Relaxed structures: In0.8125Al0.1875Sb/In0.625Al0.375Sb on In0.625Al0.375Sb(110)

Each layer is strained to the substrate's lattice, and an alloy is one quasirandom cell.

Bulk In0.8125Al0.1875Sb, strained in its (110) plane (3 Al, 13 In and 16 Sb atoms), relaxed in r2SCAN+rVV10:
32
Lattice="9.0382 0 0 0 12.782 0 0 0 9.1947" pbc="T T T"
In 4.532 0.036 1.13
In 9.025 0.034 1.128
Sb 6.765 4.682 1.06
In 4.538 6.379 1.138
In 9.015 6.374 1.135
Sb 2.269 11.176 1.142
Sb 6.769 11.152 1.15
Sb 2.267 4.76 1.15
Sb 4.521 1.51 3.536
Sb 0 1.613 3.455
In 2.294 3.205 3.482
In 6.745 3.212 3.478
Sb 4.53 7.877 3.539
Sb 9.031 7.979 3.456
In 2.295 9.595 3.483
In 6.747 9.592 3.481
Sb 2.345 4.863 5.748
Sb 6.693 11.254 5.747
Al 4.535 0.03 5.763
In 9.027 0.033 5.765
Sb 6.692 4.783 5.834
Al 4.538 6.373 5.762
In 9.018 6.377 5.759
Sb 2.348 11.277 5.758
Sb 4.604 1.589 7.956
Sb 8.951 1.691 8.033
In 2.29 3.201 8.013
Al 6.745 3.201 8.013
Sb 4.519 7.9 7.957
Sb 0.001 8.003 8.037
In 2.294 9.601 8.014
In 6.745 9.597 8.013

Bulk In0.625Al0.375Sb, strained in its (110) plane (In0.625Al0.375Sb), relaxed in r2SCAN+rVV10:
{"group": "Pm", "cell": {"a": 9.026, "b": 9.038, "c": 12.782, "beta": 90.0}, "sites": [["Al", "1a", 0.6285, 0, 0.5039], ["Al", "1b", 0.1214, 0.5, 0.5032], ["Al", "1b", 0.628, 0.5, 0.5035], ["Al", "1b", 0.6282, 0.5, 0.9962], ["Al", "2c", 0.8717, 0.2532, 0.7464], ["In", "1a", 0.1209, 0, 0.5035], ["In", "1a", 0.1221, 0, 0.9963], ["In", "1a", 0.6279, 0, 0.9962], ["In", "1b", 0.1224, 0.5, 0.9964], ["In", "2c", 0.3784, 0.2536, 0.7468], ["In", "2c", 0.3788, 0.2536, 0.2531], ["In", "2c", 0.8715, 0.2536, 0.2539], ["Sb", "1a", 0.375, 0, 0.125], ["Sb", "1a", 0.3851, 0, 0.621], ["Sb", "1a", 0.8642, 0, 0.6325], ["Sb", "1a", 0.875, 0, 0.1286], ["Sb", "1b", 0.3747, 0.5, 0.6133], ["Sb", "1b", 0.3857, 0.5, 0.1172], ["Sb", "1b", 0.8645, 0.5, 0.1207], ["Sb", "1b", 0.8746, 0.5, 0.625], ["Sb", "2c", 0.1156, 0.2501, 0.8655], ["Sb", "2c", 0.1242, 0.2606, 0.381], ["Sb", "2c", 0.6261, 0.25, 0.3888], ["Sb", "2c", 0.6347, 0.2604, 0.8732]]}

A superlattice of the two layers (18 Al, 46 In and 64 Sb atoms), relaxed in r2SCAN:
128
Lattice="9.0382 0 0 0 12.782 0 0 0 36.4409" pbc="T T T"
Sb 6.772 11.052 1.045
In 0 6.465 1.107
In 4.521 6.468 1.132
Sb 2.269 11.042 1.065
In 0.003 12.714 1.138
In 4.518 12.724 1.113
Sb 2.27 4.814 1.159
Sb 6.771 4.81 1.191
Sb 0.001 1.582 3.424
Sb 4.523 1.476 3.492
In 2.298 3.19 3.453
In 6.746 3.195 3.5
Sb 9.037 7.996 3.473
In 2.3 9.595 3.492
In 6.744 9.594 3.454
Sb 4.528 7.888 3.574
Sb 2.345 4.833 5.735
In 9.018 6.353 5.747
Sb 6.693 11.257 5.722
Al 4.537 0.038 5.75
In 9.025 0.04 5.762
Al 4.536 6.35 5.772
Sb 2.348 11.29 5.751
Sb 6.691 4.759 5.855
Sb 4.606 1.584 7.951
Sb 8.951 1.684 8.039
In 2.29 3.191 8.013
Al 6.745 3.193 8.033
Sb 4.517 7.888 7.962
Sb 0.002 7.991 8.02
In 2.295 9.595 7.996
In 6.744 9.587 7.986
In 4.531 0.026 10.313
In 9.023 0.018 10.319
Sb 6.763 4.682 10.263
Sb 2.268 4.755 10.342
In 9.016 6.372 10.323
Sb 6.765 11.137 10.328
Sb 2.27 11.163 10.326
In 4.535 6.381 10.35
Sb 9.03 7.976 12.645
Sb 4.522 1.497 12.72
Sb 9.037 1.589 12.653
In 2.292 3.19 12.668
In 6.747 3.198 12.664
In 2.293 9.593 12.674
In 6.748 9.592 12.673
Sb 4.53 7.88 12.754
Al 4.533 0.016 14.947
Sb 2.344 4.857 14.926
In 9.017 6.373 14.949
In 9.025 0.021 14.975
Sb 6.688 4.784 15.003
Al 4.533 6.372 14.978
Sb 6.688 11.232 14.956
Sb 2.35 11.258 14.96
Sb 4.605 1.58 17.131
Sb 8.947 1.723 17.215
In 2.304 3.209 17.197
Al 6.726 3.217 17.18
Sb 4.516 7.823 17.241
Sb 0 8.002 17.23
In 2.315 9.573 17.215
In 6.721 9.567 17.225
Sb 6.678 4.744 19.387
In 9.022 0.048 19.48
In 4.533 0.052 19.514
Sb 2.353 4.816 19.502
Al 4.534 6.344 19.483
In 9.016 6.346 19.506
Sb 2.264 11.193 19.507
Sb 6.772 11.16 19.535
Sb 4.525 7.826 21.732
Sb 0 1.626 21.804
In 2.289 3.25 21.839
In 6.749 3.253 21.792
Sb 9.034 7.923 21.847
In 2.292 9.545 21.793
In 6.746 9.543 21.829
Sb 4.52 1.537 21.916
Sb 6.778 4.996 24.02
Al 4.519 6.46 24.046
Sb 2.259 4.999 24.053
Al 0 6.465 24.069
Sb 2.356 11.145 24.123
Sb 6.683 11.155 24.141
In 0.002 12.722 24.056
Al 4.518 12.728 24.069
Sb 4.518 1.546 26.197
In 6.745 3.254 26.232
Sb -0.001 8.097 26.202
Sb 0 1.648 26.279
In 2.293 3.252 26.253
Sb 4.521 7.999 26.279
Al 2.289 9.546 26.273
Al 6.75 9.548 26.28
Sb 2.357 4.874 28.539
Sb 6.682 4.87 28.529
In 0 6.436 28.509
Al 4.521 6.434 28.496
Sb 2.261 11.074 28.468
Sb 6.779 11.075 28.473
In 0 12.749 28.521
In 4.52 12.749 28.533
Sb 0.001 1.621 30.799
In 2.295 3.252 30.847
In 6.745 3.253 30.846
Sb 4.521 7.837 30.78
In 2.295 9.548 30.836
In 6.745 9.548 30.836
Sb 4.52 1.514 30.909
Sb 0 7.939 30.896
Sb 2.26 4.976 33.087
Sb 6.779 4.972 33.097
Al 0 6.445 33.094
Al 4.52 6.441 33.066
Sb 2.351 11.18 33.138
Sb 6.688 11.182 33.134
In 0.001 12.745 33.068
Al 4.52 12.751 33.098
Sb 4.519 1.554 35.241
Sb 0.001 8.091 35.214
Sb 4.521 8.066 35.22
Sb 0.003 1.61 35.328
In 2.276 3.235 35.293
In 6.765 3.233 35.311
Al 2.275 9.566 35.275
Al 6.766 9.567 35.266
